Relaxed structures from a DFT study of one Sb atom on free-standing monolayer 1H-MoSe2 with one Mo vacancy

They can include metastable forms and reference structures, such as a clean host or a free molecule. Learned potentials proposed many of the starting structures, and made any amorphous part.

A slab (Mo26SbSe54, net moment 1 μB), relaxed in r2SCAN+rVV10:
81
Lattice="14.8664 8.5831 0 -14.8664 8.5831 0 0 0 17" pbc="T T F"
Se -4.943 4.749 6.201
Se 4.94 4.749 6.201
Se -8.264 4.771 6.197
Se -1.647 4.754 6.238
Se 1.644 4.754 6.238
Se 8.261 4.771 6.197
Se -9.926 7.631 6.237
Se -6.607 7.62 6.174
Se -3.297 7.635 6.174
Se -0.002 7.625 6.197
Se 3.294 7.635 6.174
Se 6.604 7.62 6.174
Se 9.923 7.631 6.237
Se -8.284 10.489 6.201
Se -4.966 10.494 6.174
Se -1.643 10.512 6.2
Se 1.64 10.512 6.2
Se 4.963 10.494 6.174
Se 8.281 10.489 6.201
Se -3.297 13.363 6.237
Se 3.294 13.363 6.237
Se -3.256 1.88 6.291
Se 3.253 1.88 6.29
Se -0.002 13.409 6.289
Se -0.002 1.82 6.541
Se -13.286 7.671 6.533
Se 13.283 7.671 6.533
Mo -6.599 5.719 7.844
Mo 6.596 5.719 7.844
Mo -4.957 8.584 7.827
Mo -1.655 8.593 7.844
Mo 1.651 8.593 7.844
Mo 4.954 8.584 7.827
Mo -6.616 11.438 7.844
Mo 6.613 11.438 7.844
Mo -4.955 2.86 7.887
Mo 4.952 2.86 7.887
Mo -9.894 5.711 7.885
Mo -0.001 5.745 7.886
Mo 9.89 5.711 7.885
Mo -3.316 5.753 7.856
Mo 3.313 5.753 7.856
Mo -8.228 8.578 7.856
Mo 8.225 8.578 7.856
Mo -3.327 11.419 7.855
Mo -0.002 11.447 7.886
Mo 3.323 11.419 7.855
Mo -1.687 2.937 7.975
Mo 1.684 2.937 7.975
Mo -11.482 8.573 7.973
Mo 11.479 8.574 7.973
Mo -1.703 14.24 7.973
Mo 1.7 14.24 7.973
Se -8.229 4.75 9.514
Se -4.964 4.787 9.518
Se 4.961 4.787 9.518
Se 8.226 4.75 9.514
Se -6.577 7.622 9.501
Se 6.574 7.622 9.501
Se -3.314 7.661 9.501
Se -0.002 7.667 9.514
Se 3.311 7.661 9.501
Se -8.241 10.488 9.518
Se -4.979 10.467 9.501
Se -1.666 10.476 9.517
Se 1.663 10.476 9.517
Se 4.976 10.467 9.501
Se 8.238 10.488 9.518
Se 3.336 1.926 9.597
Se -1.696 4.888 9.567
Se 1.693 4.888 9.567
Se -9.788 7.607 9.566
Se 9.785 7.607 9.566
Se 11.527 10.509 9.597
Se -3.386 13.256 9.566
Se -0.002 13.313 9.595
Se 3.383 13.256 9.566
Se -0.002 2.356 9.859
Se -12.829 7.406 9.856
Se 12.826 7.407 9.856
Sb -0.001 0 10.826

A slab (Mo26SbSe54, net moment 1 μB), relaxed in r2SCAN+rVV10:
81
Lattice="14.8664 8.5831 0 -14.8664 8.5831 0 0 0 17" pbc="T T F"
Se -8.225 4.752 6.843
Se -4.943 4.775 6.842
Se 1.666 4.843 6.822
Se 4.941 4.774 6.843
Se 8.223 4.752 6.843
Se -1.669 4.85 6.82
Se 13.036 7.529 6.85
Se -9.827 7.603 6.822
Se -6.581 7.618 6.833
Se 6.578 7.617 6.833
Se 9.822 7.601 6.819
Se -3.302 7.657 6.833
Se -0.001 7.661 6.845
Se 3.299 7.654 6.833
Se -8.261 10.48 6.843
Se -4.976 10.476 6.837
Se -1.656 10.503 6.841
Se 1.655 10.502 6.841
Se 4.975 10.474 6.837
Se 8.259 10.48 6.843
Se -3.388 13.29 6.808
Se 3.388 13.288 6.809
Se 1.832 16.106 6.845
Se -0.006 2.078 6.853
Se -11.55 10.496 6.852
Se 11.551 10.494 6.855
Se -0.001 13.374 6.874
Sb 0.014 0.006 8.5
Mo -4.959 2.865 8.499
Mo 4.957 2.865 8.5
Mo -1.702 2.986 8.5
Mo 1.705 2.976 8.5
Mo -6.585 5.721 8.5
Mo 6.583 5.721 8.5
Mo 9.872 5.699 8.5
Mo -3.302 5.768 8.5
Mo -0.002 5.757 8.5
Mo 3.299 5.766 8.5
Mo -11.416 8.577 8.501
Mo -8.216 8.56 8.5
Mo -4.953 8.581 8.5
Mo -1.66 8.605 8.5
Mo 1.657 8.605 8.5
Mo 4.95 8.58 8.5
Mo 8.214 8.56 8.499
Mo 11.409 8.569 8.5
Mo -6.62 11.43 8.5
Mo -3.337 11.426 8.5
Mo 0 11.446 8.5
Mo 3.336 11.425 8.5
Mo 6.618 11.429 8.5
Mo -1.793 14.194 8.5
Mo 1.792 14.193 8.501
Mo 4.993 14.282 8.5
Se -0.006 2.078 10.148
Se -11.55 10.496 10.149
Se 11.551 10.494 10.144
Se -0.001 13.374 10.127
Se -8.225 4.752 10.157
Se -4.943 4.775 10.157
Se 1.666 4.843 10.178
Se 4.941 4.774 10.158
Se 8.223 4.752 10.157
Se -1.669 4.85 10.179
Se 13.035 7.53 10.15
Se -9.827 7.603 10.179
Se -6.581 7.618 10.167
Se 6.578 7.617 10.167
Se 9.822 7.601 10.18
Se -3.303 7.657 10.167
Se -0.001 7.661 10.155
Se 3.3 7.654 10.167
Se -8.26 10.48 10.157
Se -4.976 10.475 10.163
Se -1.656 10.502 10.159
Se 1.655 10.502 10.16
Se 4.975 10.474 10.163
Se 8.259 10.48 10.156
Se -3.389 13.29 10.193
Se 3.388 13.287 10.192
Se 1.832 16.106 10.156

A slab (Mo26Se54), relaxed in r2SCAN+rVV10:
80
Lattice="14.8664 8.5831 0 -14.8664 8.5831 0 0 0 17" pbc="T T F"
Se -3.345 1.93 6.828
Se 1.621 4.738 6.849
Se 4.934 4.748 6.843
Se -8.237 4.754 6.837
Se -4.958 4.783 6.839
Se -1.668 4.782 6.832
Se 8.253 4.771 6.843
Se -13.106 7.565 6.839
Se -9.85 7.607 6.843
Se -6.584 7.637 6.839
Se -3.296 7.649 6.84
Se -0.006 7.632 6.842
Se 3.287 7.613 6.845
Se 6.593 7.612 6.84
Se 9.891 7.635 6.833
Se -8.27 10.494 6.843
Se -4.951 10.512 6.845
Se -1.646 10.518 6.843
Se 1.643 10.496 6.842
Se 4.96 10.465 6.838
Se 8.245 10.484 6.839
Se 3.353 13.308 6.842
Se -3.293 13.392 6.849
Se -0.078 1.833 6.88
Se 13.24 7.732 6.881
Se -11.611 10.445 6.858
Se 0.014 13.415 6.858
Mo 1.574 2.818 8.5
Mo -4.979 2.874 8.499
Mo -1.715 2.882 8.498
Mo -9.87 5.698 8.501
Mo -6.599 5.727 8.501
Mo -3.31 5.742 8.5
Mo -0.018 5.718 8.499
Mo 3.285 5.701 8.5
Mo 6.592 5.708 8.5
Mo 9.905 5.738 8.5
Mo -11.521 8.512 8.503
Mo -8.223 8.587 8.501
Mo -4.943 8.6 8.501
Mo -1.648 8.602 8.5
Mo 1.64 8.584 8.5
Mo 4.947 8.562 8.5
Mo 8.238 8.577 8.5
Mo 11.513 8.626 8.498
Mo -9.94 11.425 8.501
Mo 3.318 11.409 8.501
Mo 6.606 11.433 8.5
Mo -6.614 11.453 8.501
Mo -3.296 11.47 8.5
Mo 0.001 11.477 8.501
Mo 1.734 14.303 8.503
Mo -1.654 14.393 8.501
Se -0.077 1.828 10.114
Se 13.245 7.734 10.114
Se -11.612 10.447 10.146
Se 0.013 13.414 10.145
Se -3.344 1.93 10.169
Se 1.621 4.738 10.151
Se 4.934 4.748 10.158
Se -8.236 4.754 10.164
Se -4.958 4.782 10.161
Se -1.667 4.781 10.166
Se 8.253 4.772 10.158
Se -13.099 7.561 10.172
Se -9.848 7.606 10.161
Se -6.583 7.636 10.163
Se -3.296 7.649 10.161
Se -0.006 7.631 10.157
Se 3.286 7.613 10.156
Se 6.594 7.612 10.161
Se 9.892 7.636 10.166
Se -8.269 10.495 10.159
Se -4.95 10.512 10.156
Se -1.646 10.518 10.158
Se 1.643 10.496 10.159
Se 4.961 10.465 10.162
Se 8.245 10.484 10.161
Se 3.354 13.307 10.161
Se -3.294 13.392 10.151
